Relaxed structures from a DFT study of Mn at the Σ11 (113)[1-10] symmetric tilt grain boundary in fcc Cu

They can include metastable forms and reference structures, such as a clean host or a free molecule. Learned potentials proposed many of the starting structures, and made any amorphous part.

A periodic cell (Cu175Mn, net moment 4.4 μB), relaxed in r2SCAN with the first 24 atoms held:
176
Lattice="5.0567 -8.3857 0 5.0567 8.3857 0 0 0 24.0057" pbc="T T T"
Cu 5.689 -6.271 0
Cu 1.896 -2.078 0
Cu 4.424 -2.078 0
Cu 6.953 -2.078 0
Cu 3.16 2.115 0
Cu 5.689 2.115 0
Cu 8.217 2.115 0
Cu 4.424 6.308 0
Cu 3.16 -3.997 1.195
Cu 5.689 -3.997 1.195
Cu 1.896 0.196 1.195
Cu 4.425 0.196 1.195
Cu 6.953 0.196 1.195
Cu 9.481 0.196 1.195
Cu 3.16 4.389 1.195
Cu 5.689 4.389 1.195
Cu 3.16 -3.997 22.811
Cu 5.689 -3.997 22.811
Cu 1.896 0.196 22.811
Cu 4.425 0.196 22.811
Cu 6.953 0.196 22.811
Cu 9.481 0.196 22.811
Cu 3.16 4.389 22.811
Cu 5.689 4.389 22.811
Cu 4.427 -5.914 2.201
Cu 3.163 -1.721 2.2
Cu 5.691 -1.722 2.201
Cu 8.219 -1.722 2.201
Cu 1.899 2.472 2.201
Cu 4.427 2.472 2.201
Cu 6.956 2.472 2.201
Cu 5.691 6.664 2.201
Cu 4.43 -3.623 3.325
Cu 6.957 -3.623 3.325
Cu 0.637 0.57 3.324
Cu 3.165 0.569 3.324
Cu 5.694 0.569 3.321
Cu 8.222 0.569 3.324
Cu 4.428 4.762 3.324
Cu 6.958 4.762 3.324
Cu 5.697 -5.534 4.371
Cu 1.905 -1.342 4.368
Cu 4.434 -1.342 4.369
Cu 6.96 -1.342 4.37
Cu 3.167 2.852 4.37
Cu 5.697 2.852 4.368
Cu 8.226 2.852 4.37
Cu 4.432 7.044 4.368
Cu 3.172 -3.242 5.468
Cu 5.699 -3.242 5.471
Cu 1.907 0.951 5.466
Cu 4.438 0.951 5.462
Cu 6.961 0.95 5.463
Cu 9.491 0.951 5.466
Cu 3.17 5.144 5.469
Cu 5.699 5.143 5.466
Cu 4.438 -5.148 6.528
Cu 6.967 -5.148 6.528
Cu 0.646 -0.958 6.52
Cu 3.177 -0.957 6.522
Cu 5.703 -0.957 6.527
Cu 8.229 -0.957 6.523
Cu 4.439 3.236 6.522
Cu 6.966 3.236 6.522
Cu 5.705 -7.049 7.614
Cu 1.914 -2.858 7.619
Cu 4.442 -2.856 7.628
Cu 6.969 -2.856 7.629
Cu 3.184 1.334 7.611
Cu 5.706 1.333 7.62
Cu 8.227 1.335 7.613
Cu 4.441 5.528 7.62
Cu 3.176 -4.765 8.668
Cu 5.708 -4.769 8.679
Cu 1.916 -0.577 8.66
Cu 4.444 -0.574 8.674
Cu 6.973 -0.574 8.675
Cu 9.501 -0.577 8.66
Cu 3.184 3.619 8.668
Cu 5.709 3.612 8.665
Cu 4.435 -6.677 9.77
Cu 3.177 -2.468 9.794
Cu 5.711 -2.473 9.799
Cu 8.246 -2.468 9.794
Cu 1.93 1.708 9.768
Cu 4.451 1.715 9.79
Cu 6.971 1.716 9.792
Cu 5.712 5.889 9.781
Cu 4.435 -4.383 10.803
Cu 6.989 -4.383 10.801
Cu 0.655 -0.249 10.788
Cu 3.175 -0.194 10.809
Cu 5.71 -0.2 10.809
Cu 8.246 -0.195 10.809
Cu 4.452 3.99 10.804
Cu 6.971 3.991 10.805
Mn 5.717 -6.359 12.004
Cu 1.927 -2.133 12.004
Cu 4.452 -2.114 12.004
Cu 6.985 -2.114 12.003
Cu 3.226 2.085 12.003
Cu 5.719 2.067 12.004
Cu 8.211 2.084 12.004
Cu 4.453 6.252 12.003
Cu 4.441 -4.383 13.205
Cu 6.995 -4.383 13.204
Cu 0.663 -0.249 13.218
Cu 3.184 -0.194 13.198
Cu 5.72 -0.2 13.198
Cu 8.255 -0.194 13.198
Cu 4.46 3.991 13.202
Cu 6.978 3.991 13.203
Cu 4.441 -6.677 14.238
Cu 3.181 -2.468 14.213
Cu 5.716 -2.473 14.208
Cu 8.251 -2.468 14.213
Cu 1.936 1.708 14.238
Cu 4.456 1.716 14.216
Cu 6.976 1.716 14.216
Cu 5.716 5.89 14.225
Cu 3.181 -4.765 15.339
Cu 5.714 -4.768 15.328
Cu 1.921 -0.577 15.347
Cu 4.449 -0.573 15.332
Cu 6.979 -0.573 15.332
Cu 9.506 -0.577 15.346
Cu 3.189 3.62 15.339
Cu 5.713 3.613 15.342
Cu 5.71 -7.049 16.392
Cu 1.917 -2.858 16.387
Cu 4.446 -2.856 16.377
Cu 6.973 -2.856 16.377
Cu 3.188 1.335 16.395
Cu 5.71 1.333 16.386
Cu 8.232 1.335 16.395
Cu 4.445 5.529 16.386
Cu 4.442 -5.148 17.479
Cu 6.97 -5.148 17.479
Cu 0.649 -0.958 17.487
Cu 3.181 -0.957 17.484
Cu 5.707 -0.957 17.48
Cu 8.232 -0.957 17.484
Cu 4.443 3.237 17.485
Cu 6.97 3.236 17.485
Cu 3.175 -3.242 18.537
Cu 5.702 -3.242 18.534
Cu 1.91 0.951 18.54
Cu 4.441 0.951 18.543
Cu 6.964 0.951 18.543
Cu 9.494 0.951 18.54
Cu 3.172 5.144 18.537
Cu 5.702 5.144 18.54
Cu 5.699 -5.534 19.636
Cu 1.907 -1.342 19.638
Cu 4.435 -1.342 19.637
Cu 6.962 -1.342 19.637
Cu 3.169 2.851 19.636
Cu 5.699 2.852 19.639
Cu 8.228 2.851 19.637
Cu 4.434 7.043 19.639
Cu 4.431 -3.623 20.681
Cu 6.958 -3.623 20.681
Cu 0.638 0.569 20.682
Cu 3.166 0.569 20.682
Cu 5.695 0.569 20.685
Cu 8.223 0.569 20.682
Cu 4.43 4.762 20.682
Cu 6.96 4.762 20.682
Cu 4.427 -5.914 21.804
Cu 3.163 -1.721 21.805
Cu 5.691 -1.721 21.805
Cu 8.219 -1.722 21.805
Cu 1.899 2.472 21.804
Cu 4.427 2.472 21.805
Cu 6.956 2.472 21.805
Cu 5.691 6.664 21.805

A periodic cell (Cu175Mn, net moment 4.2 μB), relaxed in r2SCAN with the first 24 atoms held:
176
Lattice="5.0567 -8.3857 0 5.0567 8.3857 0 0 0 24.0057" pbc="T T T"
Cu 5.689 -6.271 0
Cu 1.896 -2.078 0
Cu 4.424 -2.078 0
Cu 6.953 -2.078 0
Cu 3.16 2.115 0
Cu 5.689 2.115 0
Cu 8.217 2.115 0
Cu 4.424 6.308 0
Cu 3.16 -3.997 1.195
Cu 5.689 -3.997 1.195
Cu 1.896 0.196 1.195
Cu 4.425 0.196 1.195
Cu 6.953 0.196 1.195
Cu 9.481 0.196 1.195
Cu 3.16 4.389 1.195
Cu 5.689 4.389 1.195
Cu 3.16 -3.997 22.811
Cu 5.689 -3.997 22.811
Cu 1.896 0.196 22.811
Cu 4.425 0.196 22.811
Cu 6.953 0.196 22.811
Cu 9.481 0.196 22.811
Cu 3.16 4.389 22.811
Cu 5.689 4.389 22.811
Cu 4.428 -5.913 2.201
Cu 3.163 -1.721 2.2
Cu 5.692 -1.721 2.201
Cu 8.219 -1.721 2.202
Cu 1.899 2.473 2.202
Cu 4.427 2.472 2.201
Cu 6.956 2.473 2.201
Cu 5.691 6.665 2.2
Cu 4.43 -3.621 3.325
Cu 6.958 -3.622 3.327
Cu 0.637 0.571 3.323
Cu 3.166 0.571 3.323
Cu 5.696 0.571 3.32
Cu 8.22 0.571 3.32
Cu 4.428 4.765 3.325
Cu 6.957 4.764 3.323
Cu 5.697 -5.531 4.372
Cu 1.904 -1.34 4.366
Cu 4.434 -1.339 4.369
Cu 6.961 -1.34 4.371
Cu 3.169 2.855 4.372
Cu 5.697 2.854 4.368
Cu 8.225 2.854 4.368
Cu 4.432 7.046 4.369
Cu 3.171 -3.238 5.465
Cu 5.7 -3.238 5.472
Cu 1.907 0.956 5.462
Cu 4.442 0.952 5.457
Cu 6.964 0.953 5.465
Cu 9.486 0.953 5.459
Cu 3.171 5.148 5.473
Cu 5.7 5.147 5.466
Cu 4.434 -5.143 6.523
Cu 6.967 -5.146 6.532
Cu 0.649 -0.952 6.52
Cu 3.173 -0.953 6.52
Cu 5.702 -0.95 6.528
Cu 8.233 -0.95 6.529
Cu 4.443 3.242 6.523
Cu 6.967 3.237 6.521
Cu 5.692 -7.049 7.604
Cu 1.913 -2.867 7.619
Cu 4.433 -2.843 7.621
Cu 6.969 -2.844 7.628
Cu 3.19 1.335 7.603
Cu 5.709 1.339 7.621
Cu 8.23 1.339 7.622
Cu 4.449 5.543 7.621
Cu 3.176 -4.769 8.672
Cu 5.695 -4.744 8.665
Cu 1.916 -0.6 8.667
Cu 4.44 -0.571 8.677
Cu 6.972 -0.569 8.677
Cu 9.504 -0.571 8.677
Cu 3.192 3.642 8.665
Cu 5.711 3.616 8.672
Cu 4.42 -6.677 9.802
Cu 3.182 -2.494 9.801
Cu 5.706 -2.47 9.8
Cu 8.243 -2.47 9.8
Mn 1.919 1.719 9.808
Cu 4.474 1.708 9.801
Cu 6.975 1.711 9.801
Cu 5.71 5.892 9.801
Cu 4.451 -4.409 10.812
Cu 6.973 -4.357 10.829
Cu 0.637 -0.236 10.824
Cu 3.2 -0.237 10.824
Cu 5.717 -0.21 10.818
Cu 8.233 -0.209 10.818
Cu 4.44 3.977 10.812
Cu 6.974 3.978 10.814
Cu 5.707 -6.318 12.037
Cu 1.925 -2.137 12.009
Cu 4.46 -2.143 12.014
Cu 6.982 -2.11 12.019
Cu 3.202 2.065 12.036
Cu 5.722 2.061 12.014
Cu 8.243 2.061 12.015
Cu 4.447 6.242 12.014
Cu 4.451 -4.403 13.208
Cu 6.984 -4.399 13.21
Cu 0.663 -0.211 13.209
Cu 3.19 -0.212 13.21
Cu 5.716 -0.208 13.208
Cu 8.251 -0.208 13.208
Cu 4.46 3.982 13.208
Cu 6.983 3.982 13.205
Cu 4.448 -6.679 14.227
Cu 3.187 -2.485 14.215
Cu 5.716 -2.485 14.216
Cu 8.245 -2.485 14.216
Cu 1.924 1.707 14.222
Cu 4.457 1.707 14.226
Cu 6.981 1.708 14.217
Cu 5.717 5.901 14.215
Cu 3.184 -4.773 15.339
Cu 5.712 -4.774 15.338
Cu 1.921 -0.582 15.341
Cu 4.449 -0.582 15.34
Cu 6.978 -0.581 15.338
Cu 9.506 -0.582 15.34
Cu 3.186 3.612 15.338
Cu 5.715 3.613 15.339
Cu 5.709 -7.056 16.386
Cu 1.917 -2.862 16.384
Cu 4.445 -2.862 16.384
Cu 6.973 -2.862 16.384
Cu 3.182 1.33 16.385
Cu 5.712 1.331 16.388
Cu 8.236 1.33 16.388
Cu 4.445 5.523 16.384
Cu 4.442 -5.154 17.483
Cu 6.97 -5.154 17.482
Cu 0.649 -0.961 17.485
Cu 3.178 -0.961 17.484
Cu 5.706 -0.961 17.483
Cu 8.234 -0.961 17.483
Cu 4.442 3.232 17.483
Cu 6.97 3.232 17.484
Cu 3.174 -3.245 18.538
Cu 5.702 -3.245 18.538
Cu 1.91 0.948 18.538
Cu 4.438 0.947 18.539
Cu 6.966 0.947 18.542
Cu 9.495 0.947 18.539
Cu 3.174 5.14 18.538
Cu 5.702 5.141 18.539
Cu 5.699 -5.537 19.637
Cu 1.906 -1.344 19.638
Cu 4.435 -1.345 19.638
Cu 6.963 -1.344 19.637
Cu 3.17 2.849 19.637
Cu 5.699 2.849 19.637
Cu 8.227 2.848 19.637
Cu 4.434 7.041 19.638
Cu 4.43 -3.625 20.682
Cu 6.959 -3.625 20.681
Cu 0.638 0.568 20.681
Cu 3.166 0.568 20.682
Cu 5.694 0.567 20.683
Cu 8.223 0.567 20.682
Cu 4.43 4.76 20.682
Cu 6.959 4.761 20.681
Cu 4.427 -5.915 21.805
Cu 3.163 -1.722 21.805
Cu 5.691 -1.722 21.805
Cu 8.219 -1.722 21.805
Cu 1.899 2.471 21.804
Cu 4.427 2.471 21.805
Cu 6.956 2.471 21.805
Cu 5.691 6.664 21.805

A periodic cell (Cu175Mn, net moment 4.2 μB), relaxed in r2SCAN with the first 24 atoms held:
176
Lattice="5.0567 -8.3857 0 5.0567 8.3857 0 0 0 24.0057" pbc="T T T"
Cu 5.689 -6.271 0
Cu 1.896 -2.078 0
Cu 4.424 -2.078 0
Cu 6.953 -2.078 0
Cu 3.16 2.115 0
Cu 5.689 2.115 0
Cu 8.217 2.115 0
Cu 4.424 6.308 0
Cu 3.16 -3.997 1.195
Cu 5.689 -3.997 1.195
Cu 1.896 0.196 1.195
Cu 4.425 0.196 1.195
Cu 6.953 0.196 1.195
Cu 9.481 0.196 1.195
Cu 3.16 4.389 1.195
Cu 5.689 4.389 1.195
Cu 3.16 -3.997 22.811
Cu 5.689 -3.997 22.811
Cu 1.896 0.196 22.811
Cu 4.425 0.196 22.811
Cu 6.953 0.196 22.811
Cu 9.481 0.196 22.811
Cu 3.16 4.389 22.811
Cu 5.689 4.389 22.811
Cu 4.428 -5.914 2.201
Cu 3.163 -1.721 2.201
Cu 5.692 -1.72 2.202
Cu 8.219 -1.72 2.202
Cu 1.899 2.473 2.201
Cu 4.426 2.472 2.201
Cu 6.955 2.472 2.197
Cu 5.691 6.665 2.201
Cu 4.43 -3.621 3.324
Cu 6.958 -3.621 3.325
Cu 0.637 0.571 3.324
Cu 3.165 0.571 3.323
Cu 5.694 0.571 3.324
Cu 8.221 0.571 3.324
Cu 4.428 4.764 3.324
Cu 6.958 4.765 3.324
Cu 5.697 -5.532 4.369
Cu 1.904 -1.339 4.368
Cu 4.434 -1.339 4.37
Cu 6.961 -1.339 4.373
Cu 3.168 2.854 4.369
Cu 5.698 2.853 4.363
Cu 8.224 2.853 4.363
Cu 4.432 7.047 4.37
Cu 3.171 -3.238 5.465
Cu 5.7 -3.237 5.47
Cu 1.907 0.954 5.465
Cu 4.437 0.954 5.466
Cu 6.964 0.953 5.468
Cu 9.491 0.954 5.466
Cu 3.17 5.149 5.47
Cu 5.699 5.148 5.465
Cu 4.434 -5.147 6.516
Cu 6.967 -5.142 6.522
Cu 0.646 -0.952 6.523
Cu 3.175 -0.951 6.522
Cu 5.704 -0.952 6.529
Cu 8.23 -0.952 6.53
Cu 4.443 3.239 6.515
Cu 6.967 3.237 6.516
Cu 5.708 -7.044 7.616
Cu 1.913 -2.856 7.614
Cu 6.97 -2.853 7.634
Cu 4.438 -2.85 7.62
Cu 3.176 1.341 7.616
Cu 5.705 1.342 7.625
Cu 8.235 1.342 7.625
Cu 4.444 5.535 7.621
Cu 3.173 -4.765 8.66
Cu 5.697 -4.766 8.661
Cu 1.916 -0.581 8.664
Cu 4.437 -0.56 8.668
Cu 6.972 -0.563 8.676
Cu 9.507 -0.56 8.668
Cu 3.19 3.618 8.66
Cu 5.713 3.62 8.659
Cu 4.453 -6.666 9.8
Cu 3.175 -2.474 9.789
Cu 5.695 -2.452 9.79
Cu 8.255 -2.453 9.79
Cu 1.919 1.69 9.785
Cu 4.44 1.719 9.8
Cu 6.975 1.721 9.797
Cu 5.717 5.911 9.789
Cu 4.403 -4.397 10.798
Cu 0.655 -0.214 10.809
Cu 3.182 -0.214 10.81
Cu 5.708 -0.191 10.811
Cu 8.243 -0.191 10.811
Cu 4.489 3.987 10.797
Cu 6.974 3.989 10.803
Mn 6.974 -4.384 10.857
Cu 5.708 -6.351 12.021
Cu 1.926 -2.135 12.003
Cu 4.46 -2.132 12.002
Cu 6.982 -2.076 12.028
Cu 3.199 2.037 12.02
Cu 5.722 2.069 12.008
Cu 8.243 2.069 12.008
Cu 4.448 6.254 12.001
Cu 4.473 -4.405 13.193
Cu 0.663 -0.224 13.204
Cu 3.19 -0.224 13.204
Cu 5.711 -0.194 13.205
Cu 8.256 -0.194 13.205
Cu 4.438 3.982 13.192
Cu 6.984 3.984 13.194
Cu 6.984 -4.407 13.28
Cu 4.455 -6.676 14.218
Cu 3.189 -2.492 14.208
Cu 5.713 -2.477 14.216
Cu 8.249 -2.477 14.216
Cu 1.924 1.694 14.225
Cu 4.45 1.71 14.218
Cu 6.981 1.713 14.212
Cu 5.716 5.893 14.208
Cu 3.185 -4.773 15.33
Cu 1.921 -0.588 15.338
Cu 4.447 -0.58 15.337
Cu 6.978 -0.578 15.333
Cu 9.509 -0.58 15.337
Cu 5.714 3.613 15.329
Cu 5.704 -4.778 15.359
Cu 3.196 3.608 15.359
Cu 5.71 -7.059 16.389
Cu 1.917 -2.864 16.381
Cu 4.442 -2.861 16.382
Cu 6.974 -2.863 16.382
Cu 3.182 1.327 16.389
Cu 5.71 1.332 16.382
Cu 8.238 1.332 16.382
Cu 4.449 5.525 16.382
Cu 4.437 -5.154 17.487
Cu 6.971 -5.157 17.488
Cu 0.65 -0.963 17.484
Cu 3.177 -0.962 17.484
Cu 5.706 -0.961 17.479
Cu 8.235 -0.961 17.479
Cu 4.448 3.231 17.487
Cu 6.971 3.233 17.479
Cu 3.173 -3.245 18.538
Cu 5.702 -3.245 18.537
Cu 1.91 0.945 18.542
Cu 4.439 0.947 18.539
Cu 6.966 0.948 18.536
Cu 9.493 0.947 18.539
Cu 3.175 5.141 18.536
Cu 5.703 5.141 18.538
Cu 5.698 -5.538 19.638
Cu 1.906 -1.345 19.639
Cu 4.435 -1.345 19.637
Cu 6.963 -1.344 19.634
Cu 3.171 2.848 19.638
Cu 5.701 2.848 19.638
Cu 8.225 2.848 19.638
Cu 4.434 7.041 19.637
Cu 4.43 -3.626 20.681
Cu 6.959 -3.625 20.68
Cu 0.637 0.567 20.682
Cu 3.167 0.567 20.682
Cu 5.695 0.568 20.681
Cu 8.222 0.567 20.681
Cu 4.431 4.76 20.681
Cu 6.959 4.76 20.681
Cu 4.427 -5.915 21.805
Cu 3.163 -1.722 21.805
Cu 5.692 -1.722 21.804
Cu 8.22 -1.722 21.804
Cu 1.899 2.471 21.804
Cu 4.427 2.471 21.805
Cu 6.955 2.471 21.806
Cu 5.691 6.664 21.805

A periodic cell (Cu175Mn, net moment 4.2 μB), relaxed in r2SCAN with the first 24 atoms held:
176
Lattice="5.0567 -8.3857 0 5.0567 8.3857 0 0 0 24.0057" pbc="T T T"
Cu 5.689 -6.271 0
Cu 1.896 -2.078 0
Cu 4.424 -2.078 0
Cu 6.953 -2.078 0
Cu 3.16 2.115 0
Cu 5.689 2.115 0
Cu 8.217 2.115 0
Cu 4.424 6.308 0
Cu 3.16 -3.997 1.195
Cu 5.689 -3.997 1.195
Cu 1.896 0.196 1.195
Cu 4.425 0.196 1.195
Cu 6.953 0.196 1.195
Cu 9.481 0.196 1.195
Cu 3.16 4.389 1.195
Cu 5.689 4.389 1.195
Cu 3.16 -3.997 22.811
Cu 5.689 -3.997 22.811
Cu 1.896 0.196 22.811
Cu 4.425 0.196 22.811
Cu 6.953 0.196 22.811
Cu 9.481 0.196 22.811
Cu 3.16 4.389 22.811
Cu 5.689 4.389 22.811
Cu 4.425 -5.914 2.197
Cu 3.163 -1.721 2.2
Cu 5.692 -1.72 2.202
Cu 8.22 -1.721 2.204
Cu 1.899 2.472 2.2
Cu 4.427 2.472 2.2
Cu 6.958 2.472 2.197
Cu 5.69 6.666 2.202
Cu 4.429 -3.621 3.323
Cu 6.958 -3.62 3.327
Cu 0.636 0.571 3.325
Cu 3.165 0.57 3.322
Cu 5.695 0.571 3.324
Cu 8.222 0.57 3.326
Cu 4.429 4.766 3.327
Cu 6.957 4.765 3.323
Cu 5.691 -5.533 4.36
Cu 1.904 -1.339 4.368
Cu 4.433 -1.339 4.368
Cu 6.962 -1.338 4.375
Cu 3.169 2.856 4.364
Cu 5.703 2.852 4.358
Cu 8.225 2.852 4.367
Cu 4.432 7.047 4.375
Cu 3.171 -3.243 5.463
Cu 5.695 -3.236 5.466
Cu 1.909 0.954 5.462
Cu 4.434 0.954 5.462
Cu 6.963 0.957 5.472
Cu 9.493 0.957 5.472
Cu 3.171 5.146 5.477
Cu 5.704 5.149 5.467
Cu 6.952 -5.151 6.507
Cu 4.434 -5.146 6.524
Cu 3.174 -0.966 6.521
Cu 0.653 -0.941 6.525
Cu 5.696 -0.942 6.525
Cu 8.231 -0.944 6.53
Cu 4.452 3.233 6.506
Cu 6.971 3.24 6.524
Cu 5.709 -7.045 7.633
Cu 1.917 -2.856 7.624
Cu 4.436 -2.855 7.624
Cu 6.955 -2.832 7.618
Cu 3.178 1.306 7.616
Cu 5.701 1.341 7.632
Cu 8.233 1.341 7.631
Cu 4.455 5.554 7.618
Cu 3.179 -4.771 8.677
Cu 5.682 -4.769 8.679
Cu 1.913 -0.586 8.68
Cu 4.446 -0.587 8.68
Cu 6.972 -0.568 8.68
Cu 9.5 -0.568 8.68
Mn 3.179 3.615 8.688
Cu 5.733 3.616 8.678
Cu 4.444 -6.676 9.809
Cu 3.182 -2.488 9.802
Cu 5.713 -2.488 9.802
Cu 8.238 -2.458 9.822
Cu 1.905 1.687 9.82
Cu 4.461 1.688 9.819
Cu 6.979 1.709 9.809
Cu 5.708 5.898 9.801
Cu 4.437 -4.405 10.819
Cu 6.948 -4.396 10.844
Cu 0.645 -0.224 10.82
Cu 3.182 -0.219 10.815
Cu 5.72 -0.224 10.819
Cu 8.239 -0.195 10.825
Cu 4.472 3.988 10.843
Cu 6.984 3.981 10.818
Cu 5.715 -6.327 12.017
Cu 1.924 -2.132 12.009
Cu 4.454 -2.132 12.009
Cu 6.985 -2.129 12.021
Cu 3.19 2.068 12.009
Cu 5.721 2.058 12.017
Cu 8.247 2.068 12.019
Cu 4.451 6.256 12.021
Cu 4.459 -4.401 13.208
Cu 6.987 -4.404 13.225
Cu 0.663 -0.21 13.206
Cu 3.19 -0.209 13.203
Cu 5.717 -0.21 13.207
Cu 8.247 -0.208 13.211
Cu 4.452 3.982 13.224
Cu 6.98 3.985 13.207
Cu 4.453 -6.677 14.217
Cu 3.188 -2.484 14.213
Cu 5.716 -2.484 14.216
Cu 8.245 -2.482 14.223
Cu 1.924 1.707 14.216
Cu 4.451 1.706 14.217
Cu 6.979 1.709 14.217
Cu 5.717 5.902 14.215
Cu 3.185 -4.772 15.337
Cu 5.712 -4.775 15.343
Cu 1.921 -0.581 15.337
Cu 4.448 -0.581 15.337
Cu 6.976 -0.58 15.339
Cu 9.507 -0.58 15.339
Cu 3.185 3.61 15.347
Cu 5.715 3.611 15.343
Cu 5.709 -7.055 16.385
Cu 1.917 -2.861 16.383
Cu 4.445 -2.862 16.383
Cu 6.972 -2.862 16.386
Cu 3.181 1.33 16.385
Cu 5.709 1.33 16.385
Cu 8.237 1.332 16.383
Cu 4.447 5.524 16.386
Cu 4.441 -5.154 17.484
Cu 6.97 -5.154 17.485
Cu 0.65 -0.961 17.483
Cu 3.177 -0.961 17.482
Cu 5.705 -0.961 17.483
Cu 8.234 -0.96 17.482
Cu 4.442 3.232 17.486
Cu 6.971 3.232 17.484
Cu 3.174 -3.244 18.537
Cu 5.701 -3.245 18.538
Cu 1.909 0.948 18.539
Cu 4.437 0.948 18.539
Cu 6.966 0.948 18.538
Cu 9.494 0.948 18.538
Cu 3.174 5.141 18.538
Cu 5.703 5.141 18.539
Cu 5.698 -5.537 19.637
Cu 1.906 -1.344 19.637
Cu 4.434 -1.344 19.637
Cu 6.962 -1.344 19.637
Cu 3.17 2.849 19.638
Cu 5.699 2.849 19.638
Cu 8.227 2.849 19.638
Cu 4.434 7.041 19.637
Cu 4.43 -3.625 20.682
Cu 6.958 -3.625 20.681
Cu 0.637 0.567 20.682
Cu 3.166 0.568 20.682
Cu 5.694 0.568 20.682
Cu 8.223 0.567 20.682
Cu 4.43 4.76 20.682
Cu 6.959 4.761 20.682
Cu 4.428 -5.915 21.805
Cu 3.163 -1.722 21.805
Cu 5.691 -1.722 21.804
Cu 8.22 -1.722 21.805
Cu 1.898 2.471 21.805
Cu 4.427 2.471 21.806
Cu 6.955 2.471 21.805
Cu 5.691 6.664 21.805
